Relaxed structures from a DFT study of the aqueous cleavage of the Ge-Si bond of Ge(SiH3)(OH)2-SiH3 (a cluster model of SiGe) by NH3; 3 further explicit waters

They can include metastable forms and fragments. Learned potentials proposed many of the starting structures.

The reactants' complex (1 Ge, 17 H, 1 N, 5 O and 2 Si atoms, singlet), relaxed in B3LYP-D4 in a continuum of water:
26
pbc="F F F"
O 0.657 1.03 0.928
Ge -0.841 0.704 -0.072
O -0.726 -1.033 -0.604
Si -0.572 2.158 -1.967
Si -2.788 0.764 1.337
N 1.351 -1.251 -2.315
O 0.544 -0.633 3.111
O -0.395 -2.655 1.53
O 3.015 0.682 -0.432
H 2.171 0.825 0.064
H 0.03 -1.162 -1.275
H -0.712 3.571 -1.531
H -1.617 1.844 -2.972
H 0.772 1.948 -2.558
H -2.696 -0.324 2.342
H -4.001 0.572 0.502
H -2.861 2.078 2.022
H 0.668 0.48 1.752
H 1.746 -2.188 -2.419
H 1.189 -0.89 -3.258
H 1.417 -0.888 3.445
H 0.214 -1.426 2.616
H -0.547 -2.107 0.713
H -1.274 -2.967 1.792
H 3.187 1.529 -0.87
H 2.07 -0.661 -1.881

The products' complex (1 Ge, 17 H, 1 N, 5 O and 2 Si atoms, singlet), relaxed in B3LYP-D4 in a continuum of water:
26
pbc="F F F"
O 1.03 0.437 -0.25
Ge -0.312 0.819 0.921
O -0.944 2.458 0.547
Si 0.445 0.803 3.201
Si 2.135 -2.524 0.769
N -1.594 -0.388 0.33
O 0.89 -0.579 -2.776
O -1.761 2.631 -2.076
O -1.852 -0.064 -2.439
H 1.885 0.817 0.005
H -1.264 2.539 -0.389
H -0.051 -0.433 3.85
H -0.096 1.999 3.89
H 1.927 0.828 3.209
H 1.044 -2.061 1.661
H 3.243 -1.541 0.773
H 2.641 -3.826 1.276
H -1.839 1.664 -2.293
H -2.493 -0.227 0.792
H -1.324 -1.355 0.531
H 1.098 -1.523 -2.707
H 0.992 -0.234 -1.855
H -2.655 2.988 -2.183
H -1.821 -0.228 -1.455
H 1.618 -2.709 -0.607
H -0.939 -0.292 -2.724

An intermediate (1 Ge, 17 H, 1 N, 5 O and 2 Si atoms, singlet), relaxed in B3LYP-D4 in a continuum of water:
26
pbc="F F F"
O 0.209 0.526 -0.691
Ge -0.066 0.005 0.996
O -1.337 -1.239 1.055
Si -0.351 1.713 2.646
Si 0.025 3.771 -0.687
N 1.569 -1.062 1.278
O -1.114 -2.877 -1.127
O 1.553 -3.177 -0.574
O -1.001 -0.748 -2.767
H 0.158 1.555 -0.74
H -1.299 -1.877 0.296
H 0.858 2.563 2.619
H -1.571 2.467 2.286
H -0.503 1.039 3.958
H -1.254 4.466 -0.235
H 0.202 4.517 -2.006
H 1.004 4.596 0.141
H 1.587 -1.487 2.213
H 2.412 -0.483 1.187
H 1.625 -1.838 0.569
H -1.182 -2.182 -1.835
H -1.744 -3.576 -1.357
H 2.052 -2.99 -1.384
H 0.604 -3.155 -0.846
H -1.847 -0.313 -2.953
H -0.59 -0.215 -2.039

An intermediate (1 Ge, 17 H, 1 N, 5 O and 2 Si atoms, singlet), relaxed in B3LYP-D4 in a continuum of water:
26
pbc="F F F"
O -0.073 0.858 1.205
Ge 0.643 -0.65 0.422
O 2.148 0.389 -0.165
Si 1.737 -2.149 1.945
Si -0.352 -1.292 -1.666
N -1.402 -1.527 1.388
O 1.483 2.39 -1.825
O -2.448 1.633 0.156
O -1.269 2.402 -2.289
H -0.305 2.392 -2.09
H 2.837 -0.163 -0.565
H 1.095 -3.487 1.9
H 3.175 -2.282 1.599
H 1.615 -1.601 3.321
H -1.758 -0.826 -1.734
H 0.415 -0.743 -2.811
H -0.341 -2.777 -1.743
H -1.581 -2.518 1.205
H -2.204 -1.003 1.028
H -1.409 -1.405 2.404
H 1.754 1.655 -1.206
H 1.771 3.205 -1.387
H -2.775 2.382 0.676
H -1.704 2.159 -1.443
H -1.6 1.365 0.595
H 0.549 1.593 1.081

A reactant or product on its own (1 Ge, 7 H, 1 N, 2 O and 1 Si atoms, singlet), relaxed in B3LYP-D4 in a continuum of water:
12
pbc="F F F"
N -1.75 -0.235 1.003
Ge 0.005 -0.096 0.467
O 0.736 1.215 1.486
O 0.638 -1.696 1.04
Si 0.64 0.417 -1.788
H -2.226 -1.04 0.591
H -2.297 0.6 0.784
H 0.442 1.161 2.41
H 1.533 -1.881 0.714
H 0.083 1.745 -2.14
H 0.077 -0.626 -2.678
H 2.12 0.436 -1.891
